Relaxed structures from a DFT study of interstitial O in amorphous In-Ga oxide (In:Ga = 1:1)

They can include metastable forms and reference structures, such as a clean host or a free molecule. Learned potentials proposed many of the starting structures, and made any amorphous part.

A periodic cell (Ga36In36O109), relaxed in r2SCAN:
181
Lattice="13.1634 0 0 0 13.1634 0 0 0 13.1634" pbc="T T T"
In 8.743 6.722 0.06
O 11.816 3.134 0.404
O 11.796 10.689 0.384
In 0.725 10.135 0.48
Ga 8.56 12.182 0.529
Ga 2.127 0.458 0.644
O 7.601 5.091 0.651
O 2.632 9.225 0.735
O 6.716 12.595 0.761
O 10.375 5.497 0.86
O 10.355 8.112 0.873
O 10.187 0.058 1.066
O 1.464 12.041 1.134
O 3.885 0.77 1.201
O 6.122 2.704 1.168
O 1.192 1.915 1.306
O 9.342 2.779 1.371
Ga 5.462 5.452 1.507
Ga 4.393 2.466 1.732
In 2.737 7.345 1.708
Ga 5.939 8.578 1.679
In 4.865 12.035 1.695
O 3.926 4.288 1.751
Ga 10.842 3.803 1.921
O 4.804 7.164 1.941
O 7.606 7.725 1.877
O 9.065 11.126 1.982
Ga 11.135 6.725 2.135
In 11.285 11.572 2.239
In 9.116 9.156 2.394
Ga 9.735 1.105 2.525
O 5.688 10.2 2.539
In 7.626 3.363 2.635
O 1.755 5.714 2.56
O 0.325 10.173 2.636
O 7.965 1.248 2.888
O 11.817 5.087 2.894
O 6.534 5.194 3.01
Ga 1.26 11.827 3.045
O 12.787 12.761 2.974
In 0.15 1.611 3.11
O 11.185 2.249 3.111
O 3.195 11.478 3.085
Ga 2.678 4.16 3.191
O 12.617 7.46 3.266
Ga 8.007 6.296 3.419
O 9.745 7.305 3.363
O 3.842 2.384 3.498
Ga 0.253 5.664 3.591
O 2.442 8.345 3.604
O 9.114 4.725 3.708
O 10.715 9.992 3.74
O 0.978 3.505 3.757
O 5.466 12.712 3.78
Ga 0.65 8.899 3.931
O 10.203 12.977 3.926
Ga 3.223 9.968 4.121
O 7.834 9.649 4.165
Ga 6.255 10.868 4.232
O 1.734 0.265 4.263
In 3.747 0.425 4.566
O 6.591 2.843 4.562
In 7.131 0.751 4.696
O 3.589 4.69 4.707
In 9.374 11.262 4.812
In 11.019 8.199 4.914
Ga 4.865 3.373 5.016
O 1.6 10.421 4.97
O 7.432 7.058 5.075
O 4.774 9.947 5.145
In 10.825 1.462 5.173
O 7.442 11.913 5.239
O 12.832 1.53 5.252
Ga 9.943 4.923 5.413
O 0.8 5.598 5.404
O 8.913 1.776 5.735
O 12.965 8.573 5.685
Ga 7.997 8.683 5.726
In 0.313 3.489 5.839
O 11.067 6.347 5.877
O 4.444 1.833 5.968
O 11.165 3.577 5.97
Ga 1.09 0.433 6.073
O 4.771 6.945 6.223
In 2.963 5.813 6.305
O 9.663 9.163 6.291
Ga 6.678 6.022 6.435
O 5.669 4.434 6.506
O 8.405 4.986 6.467
Ga 4.971 8.7 6.524
In 7.417 3.184 6.721
In 0.444 10.316 6.73
O 13.096 12.328 6.662
O 9.959 11.641 6.821
O 2.892 12.87 6.816
O 6.946 1.033 6.853
O 1.492 2.096 6.913
In 12.906 6.588 7.007
O 6.748 9.119 6.988
O 10.287 13.058 7.08
Ga 8.804 0.975 7.562
O 1.78 6.947 7.634
In 3.388 1.727 7.721
O 3.159 4.308 7.836
O 13.102 4.427 7.813
O 4.163 9.306 8.049
O 5.549 11.594 8.038
In 11.205 3.474 8.143
Ga 6.245 0.086 8.246
O 9.245 2.661 8.227
In 3.354 11.293 8.167
O 6.57 6.38 8.274
O 12.048 10.325 8.265
In 10.06 9.804 8.407
In 11.958 12.572 8.391
Ga 6.66 10.207 8.528
O 1.548 10.264 8.481
In 5.04 4.958 8.659
O 11.844 1.593 8.761
O 6.776 3.48 8.849
O 12.276 7.509 8.755
O 5.047 1.235 8.96
O 9.44 7.857 8.991
O 7.887 0.343 9.082
In 1.38 3.676 9.16
O 8.307 10.578 9.162
O 10.429 5.019 9.325
Ga 2.148 6.738 9.411
O 2.494 1.994 9.593
Ga 10.82 6.809 9.61
O 4.018 6.734 9.683
Ga 4.452 8.509 9.723
In 7.672 7.22 9.85
In 0.097 9.352 9.812
O 0.35 12.993 9.772
In 8.654 3.779 9.926
O 6.28 8.896 9.866
O 10.576 12.01 9.918
Ga 5.8 2.467 10.126
O 3.334 12.21 10.069
Ga 12.625 1.348 10.433
O 4.603 3.854 10.423
O 1.881 5.229 10.415
O 1.223 7.797 10.599
In 8.574 12.257 10.554
Ga 1.647 12.252 10.819
O 0.106 2.99 10.86
O 7.827 5.429 10.945
O 3.641 9.545 10.911
O 6.367 11.63 10.862
O 11.448 9.48 10.98
Ga 3.18 1.839 11.27
Ga 4.734 12.312 11.304
O 10.038 3.27 11.406
O 7.038 2.846 11.516
O 10.859 6.799 11.506
O 0.658 10.855 11.502
O 4.929 1.067 11.567
In 11.643 11.565 11.673
In 3.494 5.039 11.823
O 8.083 8.022 11.794
In 7.083 9.827 11.776
O 11.795 0.543 11.868
O 2.026 0.526 11.97
In 11.258 4.782 12.115
O 8.537 0.518 12.236
Ga 0.919 6.85 12.192
Ga 6.82 4.555 12.251
O 8.793 10.978 12.266
O 2.77 3.162 12.48
Ga 11.38 8.43 12.481
O 0.046 5.282 12.604
Ga 3.881 9.703 12.672
In 10.287 1.702 12.768
O 5.283 5.391 12.782
In 6.68 1.267 12.946
In 0.691 3.28 12.916
O 2.573 6.554 12.92
O 4.118 11.555 12.884
O 13.108 8.146 13.122
O 5.623 9.136 13.107

A periodic cell (Ga36In36O109), relaxed in HSE06:
181
Lattice="13.1634 0 0 0 13.1634 0 0 0 13.1634" pbc="T T T"
In 8.701 6.775 0.101
O 11.783 3.155 0.397
O 11.83 10.751 0.408
In 0.723 10.127 0.495
Ga 8.541 12.197 0.53
Ga 2.116 0.474 0.64
O 7.52 5.164 0.606
O 2.622 9.203 0.703
O 6.714 12.645 0.782
O 10.324 5.524 0.865
O 10.36 8.126 0.865
O 10.16 0.087 1.065
O 1.5 12.034 1.116
O 3.864 0.785 1.231
O 6.144 2.684 1.208
O 1.143 1.911 1.275
O 9.323 2.801 1.396
Ga 5.513 5.449 1.475
In 2.765 7.337 1.699
Ga 5.944 8.593 1.669
In 4.865 12.055 1.693
Ga 4.419 2.466 1.768
O 3.964 4.284 1.785
Ga 10.827 3.815 1.925
O 4.831 7.158 1.911
O 7.62 7.768 1.871
O 9.082 11.137 1.97
Ga 11.134 6.741 2.125
In 11.278 11.613 2.238
In 9.129 9.177 2.398
Ga 9.737 1.125 2.526
O 5.699 10.221 2.519
O 1.779 5.729 2.589
In 7.622 3.349 2.69
O 0.359 10.185 2.659
O 11.845 5.106 2.835
O 12.808 12.783 2.929
O 7.988 1.269 2.952
O 6.582 5.197 2.997
Ga 1.276 11.841 3.007
In 0.147 1.624 3.103
O 11.189 2.264 3.11
O 3.197 11.473 3.09
Ga 2.696 4.179 3.208
O 12.617 7.472 3.269
Ga 8.037 6.287 3.446
O 9.748 7.316 3.353
O 3.853 2.383 3.524
Ga 0.257 5.685 3.586
O 2.454 8.354 3.575
O 9.139 4.724 3.733
O 10.709 10.006 3.738
O 1 3.489 3.757
O 5.454 12.721 3.789
Ga 0.672 8.908 3.95
O 10.232 12.986 3.917
Ga 3.227 9.967 4.127
O 7.837 9.654 4.159
Ga 6.255 10.871 4.214
O 1.737 0.236 4.277
In 3.74 0.439 4.546
O 6.576 2.834 4.603
In 7.118 0.752 4.723
O 3.578 4.671 4.748
In 9.379 11.284 4.79
In 11.026 8.2 4.901
O 1.634 10.359 5.03
Ga 4.846 3.353 5.069
O 7.444 7.048 5.087
O 4.793 9.931 5.122
In 10.826 1.485 5.16
O 12.828 1.526 5.245
O 7.451 11.917 5.197
Ga 9.948 4.919 5.443
O 0.783 5.583 5.397
O 12.949 8.582 5.683
Ga 7.99 8.685 5.71
O 8.93 1.753 5.76
In 0.342 3.473 5.836
O 11.07 6.35 5.866
O 4.421 1.798 5.992
O 11.171 3.574 5.982
Ga 1.075 0.412 6.071
O 4.772 6.954 6.215
In 2.966 5.835 6.315
O 9.662 9.125 6.273
Ga 6.676 6.012 6.441
O 5.671 4.426 6.527
O 8.396 4.965 6.469
Ga 4.982 8.706 6.517
In 7.418 3.171 6.744
In 0.44 10.302 6.75
O 13.094 12.309 6.683
O 9.925 11.631 6.806
O 6.959 1.027 6.869
O 1.513 2.068 6.89
O 2.87 12.825 6.859
In 12.901 6.571 6.998
O 6.755 9.129 6.982
O 10.277 13 7.096
Ga 8.823 0.961 7.573
O 1.758 6.951 7.623
In 3.372 1.612 7.738
O 3.148 4.372 7.847
O 13.117 4.393 7.803
O 4.157 9.305 8.034
O 5.557 11.588 8.047
In 11.222 3.449 8.143
O 9.257 2.646 8.239
In 3.345 11.26 8.191
Ga 6.262 0.074 8.262
O 6.56 6.38 8.271
In 10.047 9.76 8.345
O 12.02 10.318 8.273
In 11.951 12.554 8.409
O 1.527 10.246 8.5
Ga 6.683 10.216 8.526
In 5.03 4.968 8.658
O 12.262 7.495 8.732
O 11.836 1.57 8.762
O 6.785 3.472 8.849
O 5.063 1.223 8.968
O 9.44 7.841 8.99
O 7.908 0.306 9.079
In 1.411 3.687 9.149
O 8.338 10.566 9.152
O 10.427 5 9.289
Ga 2.14 6.746 9.399
O 2.519 2.01 9.585
Ga 10.819 6.782 9.587
O 4.005 6.755 9.654
Ga 4.461 8.515 9.709
In 7.671 7.224 9.835
O 6.289 8.898 9.846
In 0.078 9.345 9.82
O 0.342 12.979 9.786
In 8.662 3.782 9.912
O 10.601 12.053 9.976
Ga 5.791 2.481 10.117
O 3.334 12.198 10.074
Ga 12.62 1.341 10.429
O 4.606 3.872 10.412
O 1.882 5.237 10.404
O 1.196 7.784 10.591
In 8.594 12.241 10.561
O 0.133 2.968 10.832
Ga 1.649 12.245 10.824
O 7.801 5.425 10.886
O 3.663 9.541 10.907
O 6.366 11.621 10.853
O 11.467 9.499 11.009
Ga 3.174 1.833 11.272
Ga 4.742 12.315 11.302
O 10.013 3.298 11.422
O 7.011 2.862 11.519
O 10.867 6.793 11.479
O 0.665 10.856 11.514
O 4.922 1.067 11.574
In 11.687 11.587 11.691
In 3.459 5.024 11.821
O 8.062 8.014 11.783
In 7.07 9.822 11.765
O 11.804 0.573 11.888
O 2.04 0.515 11.967
O 8.53 0.529 12.23
Ga 6.789 4.593 12.193
In 11.214 4.806 12.152
Ga 0.903 6.844 12.191
O 8.743 10.983 12.279
O 2.734 3.16 12.461
Ga 11.378 8.4 12.46
O 0.019 5.271 12.571
Ga 3.883 9.712 12.667
In 10.274 1.714 12.76
O 5.238 5.368 12.757
In 6.682 1.293 12.938
In 0.654 3.273 12.885
O 2.539 6.523 12.935
O 4.146 11.556 12.887
O 13.096 8.142 13.122
O 5.623 9.143 13.1

A periodic cell (Ga36In36O109, charge -1, net moment 1 μB), relaxed in r2SCAN:
181
Lattice="13.1634 0 0 0 13.1634 0 0 0 13.1634" pbc="T T T"
In 8.704 6.753 0.142
O 11.781 10.695 0.299
O 11.802 3.142 0.386
In 0.712 10.141 0.441
Ga 8.59 12.177 0.493
Ga 2.132 0.436 0.63
O 7.511 5.119 0.714
O 2.607 9.21 0.657
O 6.739 12.579 0.759
O 10.333 5.519 0.871
O 10.357 8.141 0.879
O 10.216 0.077 1.051
O 1.508 12.008 1.144
O 3.887 0.775 1.212
O 1.16 1.888 1.247
O 6.144 2.693 1.197
O 9.34 2.809 1.381
Ga 5.547 5.458 1.505
Ga 4.41 2.478 1.744
In 2.775 7.342 1.651
Ga 5.957 8.595 1.667
In 4.876 12.025 1.693
O 3.986 4.311 1.769
Ga 10.846 3.809 1.927
O 4.837 7.165 1.919
O 7.624 7.742 1.884
O 9.153 11.105 1.889
Ga 11.144 6.765 2.134
In 11.303 11.546 2.243
Ga 9.767 1.099 2.524
In 9.093 9.204 2.495
O 5.749 10.231 2.481
O 1.824 5.75 2.599
O 0.2 10.184 2.55
In 7.632 3.367 2.694
O 11.845 5.105 2.845
O 7.998 1.245 2.877
O 12.809 12.772 2.95
In 0.187 1.621 3.095
O 11.215 2.256 3.094
O 6.562 5.229 3.084
O 3.234 11.521 3.135
Ga 1.256 11.8 3.078
Ga 2.742 4.191 3.223
O 12.642 7.458 3.213
O 9.784 7.349 3.385
O 2.4 8.478 3.441
O 3.849 2.399 3.503
Ga 8.043 6.316 3.493
Ga 0.276 5.678 3.562
O 1.017 3.524 3.733
O 9.151 4.743 3.73
Ga 0.59 8.921 3.844
O 5.553 12.702 3.782
O 10.69 10.083 3.86
O 10.249 12.977 3.924
O 7.739 9.549 4.138
Ga 3.198 9.995 4.23
Ga 6.331 10.857 4.213
O 1.751 0.316 4.256
In 3.781 0.411 4.48
O 6.583 2.801 4.564
In 7.191 0.715 4.683
O 3.602 4.688 4.776
O 1.47 10.572 4.794
In 10.96 8.281 5.004
Ga 4.879 3.365 5.101
O 4.835 10.026 5.115
In 10.861 1.476 5.16
O 7.654 7.029 5.202
In 9.602 11.407 5.195
O 7.58 11.87 5.236
O 12.864 1.569 5.251
Ga 9.955 4.944 5.438
O 0.782 5.627 5.382
O 12.955 8.607 5.625
O 8.946 1.781 5.696
In 0.396 3.513 5.827
O 2.898 8.29 5.766
Ga 7.999 8.761 5.764
O 11.199 3.609 5.932
O 11.029 6.413 5.921
O 4.428 1.77 5.968
Ga 1.094 0.436 6.051
In 2.986 6.053 6.23
O 5.017 6.82 6.323
O 9.637 9.434 6.346
Ga 4.816 8.628 6.403
O 8.459 4.918 6.538
Ga 6.773 5.994 6.523
O 5.75 4.342 6.565
O 13.074 12.325 6.586
In 0.475 10.323 6.66
O 7.002 0.965 6.826
In 7.475 3.109 6.765
O 2.857 12.774 6.829
O 1.531 2.083 6.93
O 10.152 12.766 6.878
In 12.905 6.592 6.997
O 6.673 9.057 6.955
Ga 8.906 0.852 7.484
In 3.402 1.527 7.727
O 1.712 6.958 7.701
O 13.102 4.41 7.791
O 3.115 4.486 7.796
O 5.57 11.571 8.05
In 11.207 3.448 8.085
O 4.235 9.265 8.062
Ga 6.308 0.046 8.238
O 9.275 2.578 8.199
O 12.019 10.329 8.181
In 3.398 11.212 8.176
In 11.828 12.556 8.245
O 6.657 6.249 8.394
O 1.554 10.225 8.415
Ga 6.641 10.117 8.463
In 5.017 4.928 8.614
O 11.805 1.532 8.67
O 12.229 7.531 8.732
O 6.817 3.415 8.893
In 10.147 9.765 8.866
O 5.093 1.178 8.957
O 9.42 7.811 9.038
O 7.943 0.347 9.059
In 1.455 3.675 9.072
O 8.275 10.594 9.1
O 10.433 4.975 9.295
Ga 2.155 6.689 9.428
O 2.515 1.963 9.562
Ga 10.822 6.75 9.596
O 4.022 6.704 9.733
Ga 4.477 8.47 9.73
In 0.13 9.327 9.741
O 0.27 12.92 9.708
In 8.67 3.734 9.907
In 7.672 7.163 9.939
O 6.305 8.866 9.886
O 10.531 11.91 9.863
O 3.316 12.213 10.036
Ga 5.799 2.436 10.136
Ga 12.611 1.323 10.334
O 4.57 3.804 10.378
O 1.865 5.185 10.427
In 8.526 12.259 10.543
O 1.217 7.78 10.588
O 0.138 2.936 10.774
Ga 1.617 12.264 10.755
O 11.399 9.471 10.878
O 3.666 9.568 10.869
O 6.354 11.655 10.879
O 7.939 5.386 11.044
Ga 3.169 1.843 11.257
Ga 4.712 12.324 11.284
O 10.048 3.254 11.393
O 0.653 10.838 11.441
O 10.881 6.807 11.484
O 4.913 1.069 11.57
O 7.019 2.826 11.552
In 11.677 11.592 11.607
O 11.75 0.55 11.776
In 3.503 5.029 11.798
O 8.089 8.033 11.836
In 7.055 9.832 11.768
O 2.017 0.505 11.945
In 11.203 4.803 12.14
O 8.541 0.512 12.232
Ga 0.886 6.835 12.175
O 8.783 10.967 12.215
Ga 6.834 4.534 12.272
O 2.76 3.156 12.471
Ga 11.342 8.46 12.458
O 0.015 5.264 12.578
Ga 3.876 9.719 12.637
O 5.285 5.383 12.748
In 10.289 1.706 12.768
In 0.665 3.253 12.843
O 2.54 6.52 12.901
O 4.119 11.564 12.871
In 6.679 1.253 12.969
O 13.078 8.165 13.058
O 5.602 9.115 13.082

A periodic cell (Ga36In36O109, charge -1, net moment 1 μB), relaxed in HSE06:
181
Lattice="13.1634 0 0 0 13.1634 0 0 0 13.1634" pbc="T T T"
In 8.684 6.798 0.167
O 11.818 10.764 0.317
O 11.78 3.153 0.38
In 0.709 10.137 0.45
Ga 8.572 12.19 0.498
Ga 2.119 0.442 0.633
O 2.594 9.189 0.622
O 7.487 5.172 0.659
O 6.735 12.626 0.78
O 10.311 5.542 0.876
O 10.366 8.147 0.864
O 10.189 0.103 1.049
O 1.514 12.006 1.139
O 3.87 0.79 1.228
O 1.12 1.88 1.227
O 6.162 2.679 1.23
O 9.333 2.827 1.408
Ga 5.564 5.46 1.487
In 2.787 7.344 1.653
Ga 5.958 8.611 1.66
In 4.874 12.047 1.686
Ga 4.431 2.477 1.773
O 4.005 4.304 1.796
Ga 10.844 3.819 1.933
O 4.849 7.167 1.898
O 7.632 7.783 1.866
O 9.168 11.111 1.871
Ga 11.143 6.78 2.131
In 11.301 11.569 2.241
Ga 9.771 1.109 2.53
In 9.088 9.227 2.507
O 5.716 10.247 2.466
O 1.842 5.762 2.63
O 0.212 10.192 2.556
In 7.634 3.357 2.732
O 11.865 5.118 2.81
O 8.02 1.266 2.929
O 12.818 12.782 2.938
In 0.195 1.621 3.099
O 11.227 2.264 3.089
O 6.607 5.231 3.052
O 3.23 11.543 3.12
Ga 1.254 11.801 3.067
Ga 2.753 4.202 3.24
O 12.646 7.466 3.209
O 9.783 7.367 3.374
O 2.406 8.493 3.419
O 3.869 2.393 3.523
Ga 8.068 6.312 3.51
Ga 0.277 5.698 3.561
O 1.042 3.5 3.736
O 9.17 4.75 3.753
Ga 0.605 8.927 3.842
O 10.681 10.1 3.844
O 5.539 12.707 3.8
O 10.269 12.994 3.934
O 7.681 9.519 4.103
Ga 3.2 10.011 4.182
Ga 6.313 10.853 4.198
O 1.754 0.305 4.276
In 3.776 0.427 4.471
O 6.582 2.794 4.595
In 7.188 0.704 4.7
O 3.601 4.668 4.805
O 1.488 10.563 4.802
In 10.959 8.299 5
In 10.861 1.517 5.138
Ga 4.876 3.344 5.135
O 4.815 10.003 5.093
O 7.67 7.019 5.211
In 9.621 11.423 5.201
O 7.597 11.856 5.185
O 12.858 1.569 5.255
O 0.761 5.601 5.379
Ga 9.959 4.956 5.463
O 12.945 8.632 5.61
O 8.962 1.76 5.722
Ga 7.984 8.768 5.735
In 0.42 3.497 5.824
O 2.89 8.243 5.794
O 11.198 3.615 5.942
O 11.035 6.429 5.914
O 4.416 1.746 5.985
Ga 1.087 0.425 6.059
In 3.009 6.032 6.255
O 5.029 6.825 6.307
O 9.622 9.436 6.276
Ga 4.822 8.63 6.403
O 8.452 4.902 6.538
Ga 6.774 5.987 6.523
O 5.755 4.335 6.581
O 13.073 12.315 6.609
In 0.472 10.324 6.66
O 7.012 0.953 6.832
In 7.479 3.097 6.777
O 1.547 2.065 6.918
O 6.674 9.08 6.939
O 10.138 12.724 6.909
O 2.842 12.752 6.871
In 12.906 6.571 6.99
Ga 8.917 0.838 7.492
In 3.396 1.481 7.738
O 1.701 6.926 7.693
O 13.115 4.37 7.787
O 3.13 4.5 7.809
In 11.218 3.421 8.079
O 4.233 9.272 8.052
O 5.579 11.57 8.066
Ga 6.314 0.045 8.249
O 9.284 2.561 8.21
O 12.01 10.316 8.208
In 3.395 11.198 8.191
In 11.816 12.534 8.257
O 6.655 6.256 8.385
O 1.548 10.205 8.404
Ga 6.662 10.123 8.457
In 5.027 4.94 8.621
O 11.792 1.507 8.673
O 12.244 7.5 8.727
O 6.832 3.402 8.892
O 5.101 1.18 8.961
In 10.169 9.775 8.984
O 7.954 0.318 9.056
In 1.472 3.679 9.073
O 9.442 7.82 9.053
O 8.287 10.579 9.131
O 10.43 4.958 9.25
Ga 2.157 6.689 9.42
O 2.538 1.979 9.559
Ga 10.83 6.722 9.569
O 4.017 6.724 9.702
Ga 4.486 8.478 9.716
In 0.139 9.316 9.739
O 0.248 12.904 9.733
In 8.681 3.739 9.89
In 7.684 7.17 9.916
O 6.313 8.863 9.867
O 10.536 11.896 9.906
O 3.31 12.202 10.041
Ga 5.793 2.452 10.131
Ga 12.597 1.317 10.333
O 4.588 3.834 10.374
O 1.877 5.185 10.419
O 1.211 7.767 10.584
In 8.52 12.261 10.561
O 0.154 2.912 10.763
Ga 1.614 12.255 10.758
O 11.414 9.467 10.896
O 3.688 9.566 10.867
O 6.348 11.652 10.886
O 7.905 5.382 10.978
Ga 3.157 1.827 11.261
Ga 4.71 12.325 11.286
O 10.027 3.283 11.408
O 0.654 10.83 11.438
O 10.888 6.784 11.457
O 4.902 1.067 11.572
O 6.992 2.838 11.558
In 11.712 11.612 11.622
O 11.725 0.567 11.774
In 3.48 5.009 11.806
O 8.082 8.025 11.819
In 7.047 9.823 11.752
O 2.019 0.49 11.946
O 8.529 0.526 12.231
Ga 6.817 4.567 12.227
In 11.179 4.814 12.175
Ga 0.884 6.827 12.175
O 8.737 10.977 12.226
Ga 11.344 8.406 12.433
O 2.73 3.149 12.454
O 0.003 5.251 12.546
Ga 3.879 9.724 12.634
O 5.253 5.357 12.743
In 10.27 1.721 12.765
In 0.64 3.246 12.825
O 2.519 6.491 12.922
O 4.13 11.565 12.876
In 6.674 1.277 12.964
O 13.073 8.161 13.046
O 5.606 9.126 13.077

A periodic cell (Ga36In36O109, charge -2), relaxed in r2SCAN:
181
Lattice="13.1634 0 0 0 13.1634 0 0 0 13.1634" pbc="T T T"
In 8.691 6.733 0.156
O 11.771 10.683 0.253
O 11.795 3.129 0.362
In 0.71 10.133 0.418
Ga 8.582 12.172 0.501
O 2.59 9.199 0.64
Ga 2.129 0.42 0.667
O 7.507 5.093 0.727
O 10.332 5.508 0.85
O 6.733 12.569 0.788
O 10.349 8.13 0.873
O 10.206 0.075 1.037
O 6.132 2.676 1.223
O 1.554 11.971 1.17
O 3.879 0.768 1.256
O 1.149 1.875 1.256
O 9.34 2.807 1.365
Ga 5.519 5.47 1.525
In 2.729 7.331 1.627
Ga 5.947 8.594 1.692
Ga 4.413 2.461 1.809
O 3.985 4.301 1.772
In 4.838 12.003 1.755
Ga 10.857 3.781 1.905
O 4.802 7.179 1.945
O 7.614 7.734 1.91
O 9.187 11.094 1.882
Ga 11.114 6.749 2.127
In 11.337 11.517 2.226
Ga 9.771 1.083 2.521
O 1.783 5.684 2.529
In 9.094 9.2 2.502
O 0.118 10.175 2.492
O 5.854 10.252 2.47
In 7.638 3.39 2.673
O 11.813 5.08 2.843
O 8.008 1.264 2.877
O 12.84 12.744 2.938
In 0.201 1.586 3.116
O 11.222 2.238 3.078
O 6.541 5.252 3.092
Ga 1.292 11.747 3.1
Ga 2.728 4.178 3.232
O 12.595 7.434 3.18
O 3.242 11.371 3.197
O 9.772 7.345 3.39
O 2.275 8.401 3.366
Ga 0.252 5.665 3.519
Ga 8.024 6.333 3.508
O 3.815 2.442 3.555
O 1.005 3.504 3.747
O 9.125 4.756 3.734
Ga 0.526 8.911 3.778
O 5.53 12.741 3.792
O 10.702 10.068 3.876
O 10.269 12.97 3.91
O 1.777 0.297 4.247
O 7.82 9.61 4.185
Ga 6.354 10.884 4.224
Ga 3.16 9.808 4.348
O 6.579 2.848 4.542
In 3.786 0.344 4.646
In 7.169 0.765 4.675
O 1.377 10.536 4.733
O 3.566 4.775 4.782
In 10.951 8.273 5.021
Ga 4.867 3.425 5.085
O 4.918 10.078 5.114
In 10.865 1.472 5.153
O 7.64 7.065 5.21
In 9.589 11.407 5.164
O 7.588 11.934 5.222
O 12.865 1.544 5.253
O 0.786 5.658 5.322
Ga 9.95 4.938 5.432
O 12.957 8.555 5.619
O 8.953 1.807 5.682
In 0.429 3.507 5.827
Ga 8.005 8.787 5.804
O 11.209 3.612 5.918
In 2.956 6.441 5.91
O 11.021 6.402 5.922
O 3.014 8.578 5.851
O 4.489 1.823 5.975
Ga 1.122 0.419 6.057
O 5.008 6.896 6.352
O 9.657 9.449 6.386
O 5.751 4.393 6.542
O 8.461 4.948 6.54
Ga 6.755 6.042 6.532
Ga 4.829 8.732 6.463
In 0.512 10.275 6.642
O 13.127 12.295 6.61
O 2.923 12.825 6.749
O 7.009 1.022 6.825
In 7.472 3.147 6.752
O 1.509 2.053 6.924
O 10.156 12.783 6.856
In 12.914 6.556 6.972
O 6.71 9.07 7.012
Ga 8.905 0.869 7.471
O 1.763 6.744 7.641
In 3.439 1.848 7.734
O 13.113 4.385 7.785
O 3.207 4.059 7.906
O 5.583 11.66 8.03
In 11.214 3.442 8.07
In 3.411 11.295 8.142
Ga 6.291 0.13 8.239
O 9.283 2.59 8.19
O 4.415 9.409 8.18
O 12.029 10.312 8.166
In 11.833 12.543 8.219
O 6.655 6.248 8.404
O 1.594 10.22 8.402
Ga 6.55 10.142 8.517
In 4.987 4.94 8.592
O 11.81 1.521 8.658
O 12.265 7.508 8.702
In 10.114 9.776 8.8
O 6.827 3.429 8.889
O 5.073 1.243 8.981
O 9.435 7.804 9.023
O 7.945 0.362 9.051
In 1.426 3.634 9.132
O 8.233 10.572 9.123
O 10.452 4.975 9.291
Ga 2.157 6.677 9.394
O 2.444 1.867 9.612
Ga 10.847 6.757 9.577
O 4.015 6.713 9.66
In 0.13 9.339 9.726
O 0.231 12.883 9.739
Ga 4.485 8.471 9.781
O 10.509 11.897 9.82
In 8.674 3.755 9.893
In 7.689 7.168 9.941
O 6.316 8.839 9.961
O 3.318 12.182 10.061
Ga 5.809 2.474 10.155
Ga 12.588 1.307 10.332
O 4.633 3.867 10.434
O 1.878 5.185 10.422
O 1.206 7.763 10.537
In 8.504 12.246 10.528
O 0.088 2.93 10.789
Ga 1.615 12.251 10.757
O 3.626 9.522 10.917
O 11.393 9.46 10.851
O 6.338 11.619 10.877
O 7.932 5.39 11.056
Ga 3.152 1.786 11.276
Ga 4.711 12.305 11.309
O 10.036 3.253 11.38
O 0.651 10.818 11.429
O 10.913 6.801 11.461
O 4.901 1.045 11.596
O 7.013 2.822 11.58
In 11.661 11.579 11.563
O 11.705 0.536 11.758
In 3.497 5.002 11.825
In 7.073 9.814 11.797
O 8.136 8.027 11.851
O 1.999 0.464 11.983
In 11.207 4.797 12.115
Ga 0.879 6.825 12.134
O 8.512 0.502 12.223
O 8.784 10.973 12.216
Ga 6.811 4.538 12.275
Ga 11.335 8.465 12.446
O 2.741 3.131 12.46
O 0.02 5.25 12.562
Ga 3.886 9.711 12.667
In 10.255 1.7 12.752
O 5.28 5.418 12.772
In 0.658 3.238 12.854
O 2.533 6.522 12.87
O 4.138 11.551 12.904
In 6.655 1.237 12.99
O 13.078 8.155 13.021
O 5.61 9.089 13.099
